Relaxed structures from a DFT study of an O vacancy near the interface of nitrided SiO2 on the polar faces of 4H-SiC

They can include metastable forms and reference structures, such as a clean host or a free molecule. Learned potentials proposed many of the starting structures, and made any amorphous part.

A periodic cell (C83H3N13O61Si122, charge -2), relaxed in r2SCAN:
282
Lattice="11.0972 0 0 -0.4268 11.089 0 -0.4669 -0.38 26.8402" pbc="T T T"
C 8.002 0.709 0.554
C 2.031 2.065 0.73
C 3.301 7.289 0.713
C 0.217 7.954 0.704
C 10.139 2.953 0.811
C 6.352 6.52 0.772
N 5.013 1.387 0.93
C 1.226 5.061 0.876
N 8.381 8.795 0.9
N 5.411 9.567 0.867
N 10.551 10.975 0.914
N 7.097 3.61 0.98
N 4.2 4.29 0.987
N 9.26 5.827 1.013
N 2.458 10.252 0.951
Si 9.734 1.152 1.325
Si 5.037 7.859 1.293
Si 2.006 8.551 1.349
Si 10.054 9.292 1.317
Si 7.104 10.022 1.266
Si 1.584 0.326 1.384
Si 6.697 1.899 1.376
Si 3.765 2.59 1.379
Si 0.769 3.34 1.441
Si 2.95 5.521 1.447
Si 8.061 7.083 1.422
Si 4.155 10.764 1.384
Si 8.783 4.131 1.455
Si 5.853 4.781 1.453
Si -0.147 6.25 1.486
C 9.692 1.136 3.228
C 5.004 7.776 3.211
C 2.002 8.499 3.244
C 10.136 9.237 3.223
C 7.14 10.035 3.197
C 1.589 0.382 3.265
C 6.718 1.861 3.262
C 3.721 2.592 3.272
C 0.755 3.335 3.308
C 8.841 4.09 3.318
C 5.867 4.831 3.315
C 2.89 5.566 3.311
C -0.111 6.29 3.334
C 7.986 7.058 3.291
C 4.155 10.735 3.267
Si 6.288 0.144 3.881
Si 3.299 0.869 3.899
Si 0.31 1.599 3.898
Si 8.417 2.356 3.891
Si 5.437 3.092 3.912
Si 2.467 3.829 3.926
Si 10.554 4.566 3.932
Si 7.57 5.33 3.932
Si 4.596 6.062 3.917
Si 1.599 6.789 3.911
Si 9.697 7.539 3.916
Si 6.717 8.3 3.871
Si 3.72 9.01 3.871
Si 0.732 9.743 3.884
Si 8.854 10.486 3.861
C 6.296 0.133 5.793
C 3.308 0.87 5.8
C 0.319 1.605 5.792
C 8.432 2.346 5.795
C 5.45 3.09 5.803
C 2.465 3.83 5.811
C 10.567 4.565 5.815
C 7.575 5.32 5.817
C 4.598 6.06 5.807
C 1.605 6.786 5.809
C 9.706 7.533 5.807
C 6.714 8.279 5.781
C 3.73 8.999 5.784
C 0.745 9.733 5.785
C 8.856 10.478 5.768
Si 1.598 0.367 6.409
Si 9.709 1.107 6.405
Si 6.726 1.856 6.423
Si 3.744 2.597 6.423
Si 0.753 3.331 6.418
Si 8.851 4.079 6.416
Si 5.868 4.821 6.432
Si 2.893 5.559 6.425
Si -0.111 6.3 6.42
Si 7.996 7.047 6.428
Si 5.014 7.78 6.424
Si 2.025 8.509 6.426
Si 10.134 9.257 6.421
Si 7.149 9.994 6.413
Si 4.159 10.726 6.419
C 1.596 0.364 8.295
C 9.702 1.103 8.293
C 6.72 1.86 8.319
C 3.745 2.6 8.307
C 0.748 3.334 8.306
C 8.842 4.084 8.296
C 5.862 4.818 8.326
C 2.891 5.559 8.31
C -0.119 6.304 8.303
C 7.995 7.041 8.327
C 5.007 7.775 8.322
C 2.019 8.508 8.329
C 10.133 9.258 8.321
C 7.141 9.991 8.315
C 4.153 10.724 8.322
Si -0.105 -0.107 8.949
Si 7.997 0.625 8.949
Si 2.045 2.079 8.904
Si 10.107 2.835 8.889
Si 7.145 3.589 8.95
Si 1.176 5.089 8.908
Si 9.28 5.8 8.947
Si 5.012 1.363 8.95
Si 4.158 4.324 8.961
Si 6.286 6.543 8.955
Si 3.302 7.278 8.966
Si 0.305 8.019 8.96
Si 8.425 8.769 8.951
Si 5.433 9.493 8.957
Si 2.441 10.231 8.96
C 10.097 2.834 10.744
C 7.996 0.629 10.848
C 5.006 1.365 10.847
C 2.053 2.07 10.769
C 7.148 3.594 10.849
C 1.174 5.1 10.775
C -0.101 -0.097 10.86
C 4.158 4.325 10.874
C 9.281 5.794 10.854
C 6.287 6.542 10.856
C 3.292 7.267 10.871
C 0.289 8.016 10.87
C 8.423 8.776 10.85
C 5.422 9.482 10.86
C 2.431 10.223 10.871
Si 0.742 3.331 11.185
Si 1.606 0.395 11.517
Si 9.713 1.144 11.462
Si 6.713 1.87 11.462
Si 3.713 2.593 11.481
Si 8.875 4.054 11.469
Si 5.877 4.818 11.495
Si 2.852 5.54 11.504
Si -0.108 6.272 11.504
Si 8.003 7.043 11.455
Si 4.995 7.749 11.499
Si 1.996 8.488 11.494
Si 10.13 9.276 11.488
Si 7.126 9.997 11.465
Si 4.145 10.724 11.47
C 0.746 3.315 12.914
C 6.691 1.879 13.34
C 8.012 7.052 13.326
C 9.731 1.161 13.369
C 3.702 2.608 13.393
C 8.909 4.037 13.403
C 5.915 4.826 13.419
C 2.837 5.495 13.441
C 4.983 7.711 13.425
C 1.98 8.477 13.384
C 10.127 9.306 13.404
C 7.119 10.001 13.356
C 4.144 10.703 13.361
C 1.605 0.411 13.503
C -0.119 6.242 13.458
Si 6.255 0.15 13.949
Si 0.367 1.819 13.943
Si 2.231 3.731 13.927
Si -0.364 4.374 13.931
Si 3.7 8.975 13.925
Si 3.341 0.882 14.001
Si 8.413 2.34 13.967
Si 5.43 3.125 14.016
Si 7.672 5.326 13.951
Si 9.695 7.577 13.966
Si 6.709 8.256 13.983
Si 8.816 10.54 13.965
Si 4.56 5.957 14.069
Si 1.575 6.719 14.076
Si 0.736 9.742 14.076
C 0.751 3.292 15.235
H 6.719 8.25 15.467
O 3.628 0.97 15.639
O 8.378 2.139 15.622
O 7.948 5.46 15.578
O 3.523 8.919 15.556
O 8.539 10.691 15.605
N 6.277 0.385 15.7
O 4.554 5.682 15.721
N 9.543 7.773 15.688
N 5.39 3.108 15.798
N 0.78 9.416 15.829
N 1.636 6.773 15.867
Si 7.898 0.691 16.217
Si 5.047 1.456 16.296
H 0.736 3.271 16.325
Si 2.166 8.407 16.276
Si 8.994 6.333 16.451
Si -0.574 8.775 16.706
Si 5.02 4.516 16.768
O 10.352 5.447 16.762
Si 0.625 6.253 17.191
O 7.831 0.682 17.806
O 6.069 5.284 17.775
O 8.223 6.822 17.761
O 0.057 7.685 17.752
O 2.644 8.346 17.802
O 9.854 9.726 17.827
O 4.861 1.465 17.921
O 3.936 3.918 17.872
Si 6.858 6.478 18.538
O 1.187 5.668 18.625
Si 3.936 2.543 18.74
O 5.995 7.859 18.67
O 2.418 1.988 18.878
O 0.076 0.745 18.985
O 1.86 10.419 19.146
Si 7.473 0.141 19.293
Si 2.469 8.924 19.278
Si 9.941 10.436 19.267
Si 1.614 0.76 19.52
Si 5.6 9.127 19.642
O 3.978 9.142 19.843
O 8.429 10.533 19.761
O 7.426 5.961 19.965
Si 0.708 6.415 20.024
O 7.388 1.544 20.138
O 10.155 6.211 20.117
O 1.51 7.869 20.088
O 4.513 2.671 20.235
O -0.405 9.816 20.61
O 8.831 3.844 20.651
Si 8.797 5.49 20.701
O 1.511 0.82 21.149
O 6.152 8.67 21.088
Si 7.884 2.646 21.238
O 1.204 5.701 21.395
Si 5.096 2.545 21.735
O 6.511 3.336 21.782
Si 0.234 10.691 21.847
O 5.448 1.019 22.179
O 8.611 5.925 22.239
O 7.655 10.455 22.207
O 8.656 1.883 22.451
Si 6.644 9.242 22.497
O 10.567 0.153 22.767
O 3.999 3.081 22.773
O 1.264 9.912 22.826
Si 9.004 0.399 23.022
Si 1.309 5.799 23.004
O 7.392 8.075 23.26
O 2.37 6.929 23.448
O 5.408 9.806 23.368
O 1.853 4.375 23.511
Si 7.757 6.529 23.454
Si 5.316 0.227 23.593
O 6.406 5.665 23.671
O -0.077 6.144 23.744
O 3.75 0.2 23.899
Si 3.189 3.656 24.043
Si 2.047 10.356 24.189
O 8.659 0.074 24.582
O 4.609 7.31 24.672
O 6.167 0.914 24.799
O 4.203 4.678 24.771
Si 5.31 5.853 24.84
O 8.65 6.549 24.779
Si 3.013 7.517 24.806
O 2.584 9.05 24.942
O 1.512 0.141 25.131
O 2.637 2.536 25.063
Si 10.138 6.066 25.108
O -0.053 2.163 25.207
O 8.281 2.408 25.355
O 10 4.482 25.454
Si 7.628 0.901 25.552
Si 1.419 1.66 25.708
Si 9.75 2.93 25.848
O 2.549 6.693 26.124
O -0.286 7.165 26.122
O 6.136 5.866 26.213
H 0.808 4.689 26.626

A periodic cell (C83H3N13O61Si122), relaxed in r2SCAN:
282
Lattice="11.0972 0 0 -0.4268 11.089 0 -0.4669 -0.38 26.8402" pbc="T T T"
C 7.994 0.716 0.546
C 2.029 2.067 0.717
C 3.29 7.292 0.696
C 0.209 7.958 0.686
C 10.135 2.951 0.8
C 6.346 6.519 0.755
N 5.009 1.384 0.926
C 1.22 5.066 0.867
N 8.378 8.794 0.887
N 5.41 9.573 0.866
N 2.453 10.257 0.944
N 10.547 10.979 0.9
N 7.097 3.614 0.976
N 4.196 4.29 0.975
N 9.252 5.831 1.007
Si 9.734 1.145 1.31
Si 5.032 7.858 1.278
Si 1.997 8.557 1.331
Si 10.049 9.297 1.299
Si 7.108 10.016 1.253
Si 1.58 0.331 1.363
Si 6.684 1.91 1.355
Si 3.761 2.595 1.365
Si 0.768 3.341 1.429
Si 8.779 4.143 1.434
Si 5.845 4.782 1.439
Si 2.948 5.521 1.43
Si 8.052 7.083 1.405
Si 4.143 10.764 1.363
Si -0.155 6.257 1.465
C 9.687 1.14 3.215
C 6.713 1.862 3.245
C 4.997 7.777 3.197
C 1.995 8.502 3.229
C 10.128 9.245 3.212
C 7.132 10.035 3.184
C 1.581 0.384 3.252
C 3.715 2.596 3.261
C 0.749 3.34 3.295
C 8.834 4.094 3.301
C 5.858 4.833 3.304
C 2.885 5.568 3.297
C -0.117 6.293 3.317
C 7.983 7.062 3.279
C 4.145 10.738 3.25
Si 8.84 10.493 3.846
Si 6.279 0.145 3.879
Si 3.29 0.874 3.893
Si 0.303 1.61 3.887
Si 8.41 2.358 3.891
Si 5.429 3.094 3.901
Si 2.456 3.833 3.915
Si 10.55 4.566 3.924
Si 7.559 5.334 3.923
Si 4.586 6.068 3.906
Si 1.593 6.791 3.908
Si 9.693 7.544 3.906
Si 6.702 8.303 3.859
Si 3.713 9.01 3.862
Si 0.725 9.743 3.874
C 6.278 0.141 5.781
C 3.292 0.876 5.787
C 0.302 1.61 5.779
C 8.414 2.354 5.785
C 5.434 3.096 5.79
C 2.449 3.837 5.798
C 10.55 4.572 5.803
C 7.56 5.328 5.804
C 4.582 6.066 5.793
C 1.589 6.793 5.798
C 9.69 7.54 5.793
C 6.697 8.286 5.769
C 3.713 9.006 5.771
C 0.729 9.739 5.772
C 8.838 10.484 5.754
Si 1.583 0.373 6.397
Si 9.691 1.113 6.394
Si 6.709 1.862 6.416
Si 3.729 2.603 6.411
Si 0.737 3.338 6.409
Si 8.835 4.087 6.408
Si 5.854 4.826 6.421
Si 2.878 5.566 6.414
Si -0.127 6.307 6.41
Si 7.981 7.053 6.417
Si 4.997 7.787 6.415
Si 2.01 8.516 6.419
Si 10.119 9.262 6.409
Si 7.131 10.002 6.405
Si 4.143 10.732 6.41
C 1.584 0.368 8.279
C 9.69 1.107 8.275
C 6.708 1.865 8.307
C 3.734 2.605 8.291
C 0.736 3.338 8.291
C 8.828 4.09 8.282
C 5.85 4.823 8.311
C 2.879 5.563 8.294
C -0.132 6.31 8.288
C 7.983 7.046 8.312
C 4.995 7.779 8.307
C 2.007 8.513 8.317
C 10.12 9.263 8.305
C 7.129 9.997 8.301
C 4.141 10.729 8.308
Si -0.117 -0.103 8.935
Si 7.987 0.631 8.936
Si 4.999 1.369 8.939
Si 2.035 2.082 8.889
Si 10.093 2.839 8.872
Si 7.132 3.594 8.939
Si 4.146 4.329 8.947
Si 1.164 5.096 8.891
Si 9.268 5.805 8.935
Si 6.274 6.548 8.944
Si 0.292 8.024 8.949
Si 8.413 8.774 8.939
Si 5.421 9.497 8.943
Si 3.289 7.281 8.953
Si 2.43 10.237 8.95
C 10.085 2.836 10.724
C -0.111 -0.095 10.842
C 7.987 0.635 10.836
C 4.994 1.369 10.836
C 2.046 2.071 10.752
C 7.138 3.598 10.837
C 1.165 5.106 10.753
C 9.27 5.798 10.84
C 6.277 6.545 10.841
C 8.415 8.779 10.835
C 5.413 9.485 10.843
C 4.149 4.33 10.857
C 3.281 7.27 10.859
C 0.279 8.018 10.858
C 2.422 10.23 10.861
Si 0.732 3.335 11.159
Si 9.707 1.144 11.448
Si 7.991 7.047 11.443
Si 1.589 0.396 11.501
Si 6.7 1.875 11.452
Si 3.707 2.603 11.466
Si 8.864 4.061 11.454
Si 5.866 4.823 11.486
Si 2.846 5.541 11.489
Si -0.122 6.275 11.489
Si 4.987 7.751 11.49
Si 1.985 8.495 11.482
Si 10.119 9.281 11.477
Si 7.118 9.999 11.455
Si 4.138 10.727 11.457
C 0.732 3.327 12.884
C 6.682 1.886 13.325
C 8 7.057 13.31
C 7.105 10.008 13.341
C 4.131 10.713 13.345
C 9.722 1.168 13.354
C 3.691 2.615 13.378
C 8.897 4.042 13.385
C 5.904 4.833 13.404
C 2.825 5.502 13.425
C -0.131 6.25 13.442
C 4.97 7.72 13.411
C 1.97 8.482 13.365
C 10.115 9.311 13.387
C 1.591 0.416 13.49
Si 6.245 0.158 13.942
Si 0.358 1.837 13.909
Si 2.213 3.736 13.896
Si -0.375 4.381 13.913
Si 7.662 5.333 13.942
Si 3.687 8.982 13.917
Si 3.33 0.889 14.002
Si 8.402 2.346 13.965
Si 5.423 3.133 14.01
Si 9.681 7.584 13.962
Si 6.697 8.263 13.973
Si 8.8 10.545 13.951
Si 4.548 5.963 14.059
Si 1.564 6.727 14.075
Si 0.725 9.741 14.066
C 0.738 3.301 15.206
H 6.707 8.258 15.455
O 3.506 8.936 15.541
O 3.622 0.979 15.627
O 8.372 2.144 15.611
O 7.944 5.466 15.56
O 8.534 10.701 15.586
N 6.269 0.395 15.685
O 4.535 5.679 15.7
N 9.524 7.784 15.674
N 5.38 3.115 15.783
N 0.764 9.422 15.81
N 1.629 6.784 15.85
Si 7.891 0.695 16.214
Si 5.04 1.464 16.295
H 0.725 3.277 16.296
Si 2.154 8.418 16.272
Si 8.986 6.339 16.445
O 10.351 5.453 16.721
Si -0.591 8.785 16.699
Si 5.01 4.523 16.764
Si 0.617 6.258 17.179
O 0.045 7.689 17.73
O 7.817 0.683 17.797
O 6.063 5.296 17.754
O 8.22 6.822 17.753
O 2.634 8.351 17.791
O 9.844 9.738 17.814
O 4.854 1.474 17.912
O 3.926 3.921 17.858
Si 6.852 6.482 18.534
O 1.178 5.67 18.607
Si 3.926 2.55 18.737
O 5.994 7.864 18.66
O 2.412 1.99 18.873
O 0.069 0.749 18.982
O 1.851 10.42 19.133
Si 7.463 0.141 19.29
Si 2.462 8.927 19.272
Si 9.933 10.441 19.261
Si 1.609 0.761 19.515
Si 5.593 9.128 19.637
O 3.971 9.142 19.833
O 8.42 10.534 19.752
O 7.421 5.958 19.955
Si 0.704 6.413 20.014
O 7.381 1.544 20.133
O 10.154 6.209 20.107
O 1.502 7.868 20.075
O 4.51 2.684 20.227
O 8.83 3.844 20.646
O -0.414 9.814 20.602
Si 8.794 5.489 20.69
O 1.51 0.812 21.146
O 6.143 8.667 21.084
Si 7.882 2.647 21.23
O 1.209 5.697 21.382
Si 5.094 2.55 21.724
O 6.51 3.335 21.782
Si 0.229 10.685 21.837
O 5.434 1.02 22.17
O 8.61 5.931 22.229
O 7.649 10.454 22.202
O 8.652 1.884 22.448
Si 6.635 9.242 22.488
O 10.566 0.149 22.765
O 4 3.086 22.769
O 1.253 9.901 22.823
Si 9.003 0.398 23.005
Si 1.314 5.795 22.987
O 7.381 8.079 23.264
Si 7.751 6.534 23.438
O 2.383 6.918 23.44
O 5.401 9.807 23.365
O 1.845 4.373 23.514
Si 5.301 0.225 23.577
O 6.4 5.669 23.664
O -0.069 6.15 23.733
O 3.738 0.193 23.903
Si 3.188 3.659 24.032
Si 2.036 10.347 24.179
O 8.658 0.085 24.576
O 4.609 7.315 24.709
O 6.147 0.916 24.795
O 4.196 4.682 24.776
Si 5.308 5.852 24.83
O 8.644 6.549 24.77
Si 3.008 7.515 24.796
O 2.565 9.043 24.95
O 1.506 0.134 25.135
O 2.643 2.539 25.065
Si 10.134 6.073 25.081
O -0.054 2.172 25.209
O 8.266 2.418 25.356
Si 7.613 0.909 25.52
O 9.999 4.493 25.46
Si 1.421 1.659 25.682
Si 9.741 2.937 25.823
O 2.534 6.689 26.12
O -0.294 7.166 26.114
O 6.143 5.849 26.208
H 0.799 4.692 26.617

A periodic cell (C83H3N13O61Si122, charge +1, net moment 1 μB), relaxed in r2SCAN:
282
Lattice="11.0972 0 0 -0.4268 11.089 0 -0.4669 -0.38 26.8402" pbc="T T T"
C 7.998 0.714 0.55
C 2.033 2.065 0.722
C 3.293 7.288 0.695
C 0.215 7.953 0.688
C 10.139 2.949 0.803
C 6.35 6.515 0.757
N 5.013 1.381 0.932
C 1.224 5.062 0.872
N 8.384 8.791 0.894
N 5.415 9.572 0.872
N 10.552 10.976 0.906
N 7.102 3.611 0.982
N 4.201 4.287 0.982
N 9.257 5.828 1.015
N 2.458 10.256 0.951
Si 9.738 1.144 1.309
Si 5.037 7.858 1.277
Si 2.002 8.558 1.332
Si 10.054 9.296 1.298
Si 7.113 10.016 1.251
Si 1.585 0.331 1.362
Si 6.69 1.906 1.354
Si 3.764 2.591 1.364
Si 0.773 3.336 1.43
Si 8.784 4.139 1.434
Si 5.849 4.779 1.44
Si 2.953 5.516 1.431
Si 8.057 7.081 1.406
Si 4.148 10.763 1.363
Si -0.15 6.253 1.466
C 9.693 1.137 3.219
C 6.718 1.858 3.25
C 5.002 7.774 3.2
C 2.001 8.498 3.232
C 10.134 9.241 3.216
C 7.137 10.032 3.189
C 1.586 0.38 3.256
C 3.721 2.593 3.266
C 0.754 3.336 3.3
C 8.839 4.09 3.305
C 5.863 4.829 3.31
C 2.89 5.565 3.302
C -0.112 6.29 3.322
C 7.987 7.059 3.285
C 4.151 10.735 3.256
Si 8.844 10.492 3.848
Si 6.284 0.143 3.881
Si 3.294 0.872 3.895
Si 0.307 1.608 3.888
Si 8.414 2.356 3.893
Si 5.433 3.091 3.903
Si 2.461 3.83 3.917
Si 10.554 4.563 3.925
Si 7.564 5.331 3.925
Si 4.59 6.065 3.908
Si 1.598 6.788 3.91
Si 9.697 7.541 3.908
Si 6.707 8.302 3.861
Si 3.718 9.009 3.865
Si 0.728 9.743 3.876
C 6.284 0.137 5.787
C 3.298 0.872 5.793
C 0.307 1.606 5.784
C 8.42 2.35 5.79
C 5.44 3.092 5.795
C 2.455 3.832 5.804
C 10.556 4.568 5.808
C 7.565 5.323 5.809
C 4.588 6.062 5.799
C 1.595 6.789 5.804
C 9.696 7.536 5.798
C 6.703 8.282 5.775
C 3.719 9.002 5.777
C 0.735 9.735 5.778
C 8.844 10.479 5.758
Si 1.59 0.369 6.403
Si 9.698 1.108 6.399
Si 6.716 1.857 6.421
Si 3.736 2.597 6.416
Si 0.744 3.332 6.413
Si 8.842 4.081 6.412
Si 5.861 4.821 6.426
Si 2.885 5.56 6.419
Si -0.119 6.301 6.415
Si 7.988 7.047 6.422
Si 5.004 7.781 6.42
Si 2.017 8.51 6.425
Si 10.126 9.256 6.415
Si 7.138 9.996 6.41
Si 4.15 10.726 6.416
C 1.589 0.364 8.286
C 9.695 1.103 8.281
C 6.713 1.862 8.314
C 3.739 2.602 8.298
C 0.741 3.335 8.297
C 8.833 4.087 8.289
C 5.855 4.82 8.317
C 2.884 5.56 8.3
C -0.128 6.307 8.295
C 7.988 7.043 8.318
C 4.999 7.776 8.314
C 2.012 8.51 8.325
C 10.125 9.259 8.311
C 7.133 9.994 8.307
C 4.146 10.726 8.315
Si -0.11 -0.108 8.945
Si 7.994 0.626 8.946
Si 5.006 1.363 8.949
Si 2.043 2.076 8.899
Si 10.1 2.834 8.88
Si 7.14 3.59 8.949
Si 1.172 5.091 8.9
Si 9.275 5.8 8.945
Si 8.42 8.768 8.949
Si 4.154 4.324 8.957
Si 6.281 6.543 8.954
Si 3.297 7.276 8.963
Si 0.299 8.018 8.959
Si 5.428 9.491 8.953
Si 2.437 10.232 8.961
C 10.088 2.833 10.732
C 7.991 0.632 10.844
C 4.998 1.366 10.844
C 2.051 2.067 10.761
C 7.144 3.596 10.845
C 1.17 5.104 10.761
C 9.275 5.795 10.849
C 6.282 6.542 10.849
C 8.419 8.777 10.843
C -0.106 -0.097 10.85
C 4.154 4.328 10.865
C 3.285 7.268 10.867
C 0.283 8.014 10.866
C 5.417 9.482 10.851
C 2.426 10.228 10.869
Si 0.733 3.336 11.171
Si 1.591 0.395 11.518
Si 9.709 1.144 11.463
Si 6.703 1.876 11.466
Si 3.71 2.604 11.482
Si 8.867 4.061 11.469
Si 5.869 4.823 11.501
Si 2.848 5.54 11.504
Si -0.119 6.275 11.505
Si 7.994 7.047 11.457
Si 4.99 7.75 11.505
Si 1.987 8.494 11.497
Si 10.121 9.28 11.492
Si 7.12 9.998 11.47
Si 4.14 10.727 11.472
C 0.739 3.322 12.894
C 6.688 1.883 13.335
C 8.005 7.055 13.32
C 9.727 1.164 13.364
C 3.697 2.613 13.388
C 8.904 4.038 13.395
C 5.911 4.831 13.414
C 2.83 5.499 13.434
C 4.975 7.718 13.421
C 1.975 8.479 13.374
C 10.12 9.309 13.396
C 7.109 10.005 13.351
C 4.136 10.711 13.355
C 1.596 0.413 13.5
C -0.124 6.246 13.451
Si 0.361 1.835 13.924
Si 2.216 3.735 13.912
Si -0.37 4.379 13.93
Si 3.69 8.981 13.932
Si 6.248 0.157 13.96
Si 3.334 0.888 14.018
Si 8.405 2.344 13.982
Si 5.428 3.132 14.029
Si 7.667 5.332 13.958
Si 9.685 7.583 13.978
Si 6.701 8.261 13.99
Si 8.804 10.543 13.967
Si 4.552 5.962 14.076
Si 1.568 6.727 14.093
Si 0.729 9.738 14.084
C 0.743 3.298 15.219
H 6.709 8.256 15.47
O 3.627 0.979 15.639
O 8.378 2.141 15.623
O 7.952 5.463 15.57
O 3.508 8.936 15.552
O 8.537 10.7 15.597
N 6.273 0.395 15.696
O 4.538 5.675 15.711
N 9.526 7.783 15.685
N 5.386 3.115 15.794
N 0.768 9.419 15.821
N 1.637 6.783 15.861
Si 7.895 0.692 16.234
Si 5.045 1.464 16.313
H 0.729 3.274 16.308
Si 2.159 8.418 16.292
Si 8.993 6.337 16.46
O 10.361 5.451 16.722
Si -0.589 8.784 16.714
Si 5.016 4.524 16.783
Si 0.625 6.255 17.194
O 0.052 7.687 17.738
O 7.818 0.676 17.813
O 6.071 5.298 17.762
O 8.227 6.819 17.764
O 2.642 8.348 17.806
O 9.842 9.736 17.823
O 4.86 1.476 17.926
O 3.929 3.92 17.867
Si 6.859 6.483 18.55
O 1.186 5.667 18.616
O 6.002 7.865 18.668
Si 3.93 2.552 18.754
O 2.419 1.988 18.883
O 0.08 0.743 18.984
O 1.864 10.418 19.143
Si 7.469 0.14 19.312
Si 2.472 8.925 19.29
Si 9.94 10.44 19.273
Si 1.617 0.757 19.526
Si 5.602 9.124 19.654
O 3.981 9.136 19.849
O 8.43 10.538 19.768
O 7.429 5.955 19.966
Si 0.712 6.409 20.027
O 7.39 1.549 20.145
O 10.163 6.207 20.115
O 1.509 7.863 20.085
O 4.519 2.694 20.239
O -0.403 9.807 20.606
O 8.839 3.847 20.663
Si 8.804 5.49 20.703
O 6.157 8.652 21.095
O 1.514 0.808 21.156
Si 7.892 2.649 21.244
O 1.22 5.689 21.391
Si 5.103 2.552 21.736
O 6.52 3.334 21.799
Si 0.235 10.678 21.844
O 5.434 1.018 22.174
O 8.619 5.944 22.239
O 7.64 10.459 22.212
O 8.666 1.883 22.459
Si 6.636 9.24 22.5
O 10.57 0.134 22.772
O 4.009 3.087 22.782
O 1.261 9.895 22.83
Si 9.009 0.394 23.01
Si 1.325 5.792 22.994
O 7.385 8.087 23.288
Si 7.758 6.541 23.448
O 2.395 6.916 23.446
O 5.393 9.801 23.368
O 1.852 4.372 23.531
Si 5.301 0.222 23.579
O 6.408 5.672 23.671
O -0.058 6.152 23.741
O 3.74 0.194 23.916
Si 3.197 3.658 24.042
Si 2.041 10.344 24.186
O 8.668 0.084 24.584
O 4.616 7.314 24.732
O 6.151 0.911 24.798
O 4.204 4.681 24.791
Si 5.315 5.849 24.835
O 8.651 6.549 24.782
Si 3.016 7.516 24.8
O 2.568 9.04 24.963
O 1.51 0.129 25.145
O 2.651 2.538 25.078
Si 10.141 6.071 25.082
O -0.049 2.17 25.214
O 8.268 2.42 25.363
Si 7.617 0.908 25.516
O 10.007 4.493 25.47
Si 1.427 1.656 25.682
Si 9.745 2.936 25.822
O 2.536 6.686 26.127
O -0.285 7.166 26.121
O 6.153 5.844 26.216
H 0.803 4.688 26.621
